Relaxed crystal structures

RbCl2 (I4/mmm), relaxed in r2SCAN:
{"group": "I4/mmm", "cell": {"a": 4.525, "c": 20.674}, "sites": [["Rb", "4e", 0, 0, 0.1545], ["Cl", "4e", 0, 0, 0.3143], ["Cl", "4e", 0, 0, 0.4479]]}

RbCdCl3 (P4/mbm), relaxed in r2SCAN:
{"group": "P4/mbm", "cell": {"a": 7.249, "c": 5.31}, "sites": [["Rb", "2c", 0, 0.5, 0.5], ["Cd", "2a", 0, 0, 0], ["Cl", "2b", 0, 0, 0.5], ["Cl", "4g", 0.2009, 0.7009, 0]]}

RbHgCl3 (P4/mbm), relaxed in r2SCAN:
{"group": "P4/mbm", "cell": {"a": 7.303, "c": 5.421}, "sites": [["Rb", "2c", 0, 0.5, 0.5], ["Hg", "2a", 0, 0, 0], ["Cl", "2b", 0, 0, 0.5], ["Cl", "4g", 0.1933, 0.6933, 0]]}

RbCdICl2 (P4/mbm), relaxed in r2SCAN:
{"group": "P4/mbm", "cell": {"a": 7.297, "c": 5.947}, "sites": [["Rb", "2c", 0, 0.5, 0.5], ["Cd", "2a", 0, 0, 0], ["I", "2b", 0, 0, 0.5], ["Cl", "4g", 0.1884, 0.6884, 0]]}

Rb5OCl3 (P4/mmm), relaxed in r2SCAN:
{"group": "P4/mmm", "cell": {"a": 5.25, "c": 11.765}, "sites": [["O", "1a", 0, 0, 0], ["Rb", "2f", 0, 0.5, 0], ["Rb", "2g", 0, 0, 0.2277], ["Rb", "1d", 0.5, 0.5, 0.5], ["Cl", "2h", 0.5, 0.5, 0.2116], ["Cl", "1b", 0, 0, 0.5]]}

RbCdBrCl2 (Imma), relaxed in r2SCAN:
{"group": "Imma", "cell": {"a": 7.326, "b": 10.881, "c": 7.421}, "sites": [["Rb", "4e", 0, 0.25, 0.9716], ["Cd", "4b", 0, 0, 0.5], ["Br", "4e", 0, 0.25, 0.4334], ["Cl", "8g", 0.25, 0.9658, 0.25]]}

RbCdBrCl2 (Cmmm), relaxed in r2SCAN:
{"group": "Cmmm", "cell": {"a": 10.871, "b": 10.316, "c": 5.295}, "sites": [["Rb", "2d", 0, 0, 0.5], ["Rb", "2c", 0.5, 0, 0.5], ["Cd", "4e", 0.25, 0.25, 0], ["Br", "4i", 0, 0.2892, 0], ["Cl", "4g", 0.2071, 0, 0], ["Cl", "4f", 0.25, 0.25, 0.5]]}
